Relaxed structures: Fm-3m ErAs(100) on Pnma GeSe(001)

8 cells of ErAs(100) on 3 of GeSe(001), with [010] along [100]; the film is strained by −1.1% and −5.0% in the plane and +0.9% along its normal. The learned potential PET-MAD placed the film on the substrate, for up to three pairs of terminations. DFT then relaxed up to 6 Å on each side of the interface, with the rest of the substrate held and the rest of the film rigid, and the same atoms of each slab alone.

The interface (40 As, 40 Er, 60 Ge and 60 Se atoms), relaxed in r2SCAN+rVV10:
200
Lattice="0 10.9043 0 -11.3563 0 0 0 0 50.4" pbc="T T F"
Ge -8.517 0.512 6.516
Ge -4.731 0.512 6.516
Ge -0.946 0.512 6.516
Se -8.52 9.196 7.796
Se -4.735 9.196 7.796
Se -0.949 9.196 7.796
Se -10.409 1.534 7.876
Se -6.623 1.534 7.876
Se -2.838 1.534 7.876
Ge -10.413 4.102 8.341
Ge -6.627 4.102 8.341
Ge -2.842 4.102 8.341
Ge -10.414 9.579 9.476
Ge -6.628 9.579 9.476
Ge -2.843 9.579 9.476
Se -8.52 3.809 10.01
Se -4.735 3.809 10.01
Se -0.949 3.809 10.01
Se -10.409 7.088 10.091
Se -6.623 7.088 10.091
Se -2.838 7.088 10.091
Ge -8.517 1.29 10.662
Ge -4.731 1.29 10.662
Ge -0.946 1.29 10.662
Ge -8.515 6.818 11.786
Ge -4.73 6.818 11.786
Ge -0.944 6.818 11.786
Se -10.41 1.612 12.348
Se -6.625 1.612 12.348
Se -2.839 1.612 12.348
Se -8.517 9.292 12.451
Se -4.732 9.292 12.451
Se -0.946 9.292 12.451
Ge -10.41 4.108 12.931
Ge -6.625 4.108 12.931
Ge -2.839 4.108 12.931
Ge -10.41 9.56 14.154
Ge -6.625 9.56 14.154
Ge -2.839 9.56 14.154
Se -8.517 3.84 14.634
Se -4.732 3.84 14.634
Se -0.946 3.84 14.634
Se -10.41 7.064 14.737
Se -6.625 7.064 14.737
Se -2.839 7.064 14.737
Ge -8.517 1.344 15.217
Ge -4.732 1.344 15.217
Ge -0.946 1.344 15.217
Ge -8.517 6.796 16.439
Ge -4.732 6.796 16.439
Ge -0.946 6.796 16.439
Se -10.41 1.612 16.919
Se -6.625 1.612 16.919
Se -2.839 1.612 16.919
Se -8.517 9.292 17.023
Se -4.732 9.292 17.023
Se -0.946 9.292 17.023
Ge -10.41 4.108 17.502
Ge -6.625 4.108 17.502
Ge -2.839 4.108 17.502
Ge -10.41 9.56 18.725
Ge -6.625 9.56 18.725
Ge -2.839 9.56 18.725
Se -8.517 3.84 19.205
Se -4.732 3.84 19.205
Se -0.946 3.84 19.205
Se -10.41 7.064 19.308
Se -6.625 7.064 19.308
Se -2.839 7.064 19.308
Ge -8.517 1.344 19.788
Ge -4.732 1.344 19.788
Ge -0.946 1.344 19.788
Ge -8.517 6.796 21.011
Ge -4.732 6.796 21.011
Ge -0.946 6.796 21.011
Se -10.41 1.612 21.49
Se -6.625 1.612 21.49
Se -2.839 1.612 21.49
Se -8.517 9.292 21.594
Se -4.732 9.292 21.594
Se -0.946 9.292 21.594
Ge -10.41 4.108 22.073
Ge -6.625 4.108 22.073
Ge -2.839 4.108 22.073
Ge -10.41 9.56 23.296
Ge -6.625 9.56 23.296
Ge -2.839 9.56 23.296
Se -8.517 3.84 23.776
Se -4.732 3.84 23.776
Se -0.946 3.84 23.776
Se -6.624 7.091 23.789
Se -10.403 7.076 23.931
Se -2.845 7.076 23.931
Ge -8.643 1.342 24.363
Ge -4.606 1.342 24.363
Ge -0.946 1.355 24.454
Ge -8.466 6.814 25.569
Ge -4.782 6.814 25.57
Ge -0.946 6.801 25.652
Se -6.624 1.589 25.963
Se -8.526 9.375 26.09
Se -4.721 9.375 26.091
Se -10.444 1.65 26.173
Se -2.804 1.649 26.173
Se -0.946 9.339 26.284
Ge -6.624 4.135 26.575
Ge -10.418 4.149 26.756
Ge -2.831 4.148 26.757
Ge -6.624 10.23 27.516
Ge -10.328 9.469 27.933
Ge -2.92 9.468 27.933
Se -10.246 6.941 28.021
Se -3.001 6.941 28.02
Se -8.41 3.659 28.267
Se -4.839 3.659 28.268
Se -0.946 3.935 28.599
Se -6.622 7.232 29.012
Ge -0.946 6.33 29.479
Ge -8.544 5.827 29.646
Ge -4.701 5.825 29.646
As -0.941 10.51 31.947
As -9.461 2.349 32.001
As -3.777 2.349 32
As -6.62 5.054 32.046
As -9.471 7.808 32.008
Er -6.62 7.82 32.038
As -3.768 7.808 32.007
As -6.619 10.534 31.956
Er -0.941 2.327 32.114
As -0.941 5.042 32.118
Er -9.463 10.534 32.142
Er -3.775 10.534 32.142
Er -6.619 2.335 32.163
Er -0.941 7.79 32.169
Er -9.469 5.06 32.261
Er -3.77 5.06 32.26
As -6.619 7.803 34.945
Er -6.619 10.523 34.934
Er -0.941 10.528 34.939
Er -9.462 2.342 34.955
As -6.619 2.348 34.972
Er -3.776 2.342 34.955
As -0.941 2.345 34.962
As -9.454 5.077 35.025
Er -6.619 5.083 34.968
As -3.784 5.077 35.025
Er -0.941 5.077 35.002
Er -9.448 7.804 34.952
Er -3.791 7.804 34.952
As -0.941 7.803 34.987
As -9.458 10.526 34.959
As -3.78 10.527 34.959
As -9.458 2.349 37.849
Er -6.619 2.349 37.849
As -3.78 2.349 37.849
Er -0.941 2.349 37.849
Er -9.458 5.075 37.849
As -6.619 5.075 37.849
Er -3.78 5.075 37.849
As -0.941 5.075 37.849
As -9.458 7.801 37.849
Er -6.619 7.801 37.849
As -3.78 7.801 37.849
Er -0.941 7.801 37.849
Er -9.458 10.527 37.849
As -6.619 10.527 37.849
Er -3.78 10.527 37.849
As -0.941 10.527 37.849
Er -9.457 2.351 40.789
As -6.62 2.352 40.756
Er -3.779 2.351 40.789
As -0.942 2.352 40.756
As -9.459 5.078 40.756
Er -6.618 5.077 40.789
As -3.781 5.078 40.756
Er -0.94 5.077 40.789
Er -9.457 7.803 40.789
As -6.62 7.804 40.756
Er -3.779 7.803 40.789
As -0.942 7.804 40.756
As -9.459 10.53 40.756
Er -6.618 10.529 40.789
As -3.781 10.53 40.756
Er -0.94 10.529 40.789
Er -6.622 2.353 43.607
Er -0.944 2.353 43.607
Er -9.461 5.079 43.607
Er -3.783 5.079 43.607
Er -6.622 7.805 43.607
Er -0.944 7.805 43.607
Er -9.461 10.531 43.607
Er -3.783 10.531 43.607
As -9.46 2.353 43.781
As -3.781 2.353 43.781
As -6.62 5.079 43.781
As -0.942 5.079 43.781
As -9.46 7.805 43.781
As -3.781 7.805 43.781
As -6.62 10.531 43.781
As -0.942 10.531 43.781

The strained slab of Fm-3m ErAs(100) alone (40 As and 40 Er atoms), relaxed in r2SCAN+rVV10:
80
Lattice="0 10.9043 0 -11.3563 0 0 0 0 25.6" pbc="T T F"
As -9.455 2.381 6.955
As -3.777 2.381 6.955
As -6.616 5.107 6.956
As -0.938 5.107 6.956
As -9.455 7.833 6.955
As -3.777 7.833 6.955
As -6.616 10.559 6.956
As -0.938 10.559 6.956
Er -6.616 2.381 7.135
Er -0.938 2.381 7.135
Er -9.456 5.107 7.135
Er -3.777 5.107 7.135
Er -6.617 7.833 7.135
Er -0.938 7.833 7.135
Er -9.456 10.559 7.135
Er -3.777 10.559 7.135
Er -9.455 2.381 9.904
As -6.616 2.381 9.936
Er -3.777 2.381 9.904
As -0.938 2.381 9.936
As -9.455 5.107 9.936
Er -6.616 5.107 9.904
As -3.777 5.107 9.936
Er -0.938 5.107 9.904
Er -9.455 7.833 9.905
As -6.616 7.833 9.936
Er -3.777 7.833 9.904
As -0.938 7.833 9.936
As -9.455 10.559 9.936
Er -6.616 10.559 9.905
As -3.777 10.559 9.936
Er -0.938 10.559 9.904
As -9.455 2.381 12.803
Er -6.616 2.381 12.803
As -3.777 2.381 12.803
Er -0.938 2.381 12.803
Er -9.455 5.107 12.803
As -6.616 5.107 12.803
Er -3.777 5.107 12.803
As -0.938 5.107 12.803
As -9.455 7.833 12.803
Er -6.616 7.833 12.803
As -3.777 7.833 12.803
Er -0.938 7.833 12.803
Er -9.455 10.559 12.803
As -6.616 10.559 12.803
Er -3.777 10.559 12.803
As -0.938 10.559 12.803
Er -9.454 2.383 15.743
As -6.617 2.384 15.71
Er -3.776 2.383 15.743
As -0.939 2.384 15.71
As -9.456 5.11 15.71
Er -6.615 5.109 15.743
As -3.778 5.11 15.71
Er -0.937 5.109 15.743
Er -9.454 7.835 15.743
As -6.617 7.836 15.71
Er -3.776 7.835 15.743
As -0.939 7.836 15.71
As -9.456 10.562 15.71
Er -6.615 10.561 15.743
As -3.778 10.562 15.71
Er -0.937 10.561 15.743
Er -6.619 2.385 18.561
Er -0.941 2.385 18.561
Er -9.458 5.111 18.561
Er -3.78 5.111 18.561
Er -6.619 7.837 18.561
Er -0.941 7.837 18.561
Er -9.458 10.563 18.561
Er -3.78 10.563 18.561
As -9.457 2.385 18.735
As -3.778 2.385 18.735
As -6.617 5.111 18.735
As -0.939 5.111 18.735
As -9.457 7.837 18.735
As -3.778 7.837 18.735
As -6.617 10.563 18.735
As -0.939 10.563 18.735
